Relaxed crystal structures

La(CN2)Cl (P21/m), relaxed in PBE:
{"group": "P2_1/m", "cell": {"a": 5.371, "b": 4.036, "c": 7.646, "beta": 100.14}, "sites": [["La", "2e", 0.1767, 0.25, 0.2358], ["C", "2e", 0.3467, 0.25, 0.8578], ["N", "2e", 0.1231, 0.25, 0.8819], ["N", "2e", 0.5671, 0.25, 0.838], ["Cl", "2e", 0.7465, 0.25, 0.4593]]}

Sr2NCl (R-3m), relaxed in PBE:
{"group": "R-3m", "cell": {"a": 3.908, "c": 21.306}, "sites": [["Sr", "6c", 0, 0, 0.2701], ["N", "3a", 0, 0, 0], ["Cl", "3b", 0, 0, 0.5]]}

MoNCl3 (I4/m), relaxed in PBE:
{"group": "I4/m", "cell": {"a": 9.449, "c": 15.052}, "sites": [["Mo", "8h", 0.28, 0.0399, 0], ["N", "8h", 0.1455, 0.1568, 0], ["Cl", "8h", 0.4779, 0.1869, 0], ["Cl", "16i", 0.2956, 0.9919, 0.1496]]}

Ba2NCl (R-3m), relaxed in PBE:
{"group": "R-3m", "cell": {"a": 4.123, "c": 22.989}, "sites": [["Ba", "6c", 0, 0, 0.2691], ["N", "3a", 0, 0, 0], ["Cl", "3b", 0, 0, 0.5]]}

TaNCl2 (Imm2), relaxed in PBE:
{"group": "Imm2", "cell": {"a": 3.615, "b": 13.685, "c": 4.017}, "sites": [["Ta", "2a", 0, 0, 0], ["N", "2a", 0, 0, 0.4434], ["Cl", "4d", 0, 0.6254, 0.4336]]}

YZrN2Cl (P3m1), relaxed in PBE:
{"group": "P3m1", "cell": {"a": 3.723, "c": 7.419}, "sites": [["Zr", "1b", "1/3", "2/3", 0.295], ["Y", "1c", "2/3", "1/3", 0.6497], ["N", "1c", "2/3", "1/3", 0.2927], ["N", "1b", "1/3", "2/3", 0.5642], ["Cl", "1a", 0, 0, -0.0875]]}
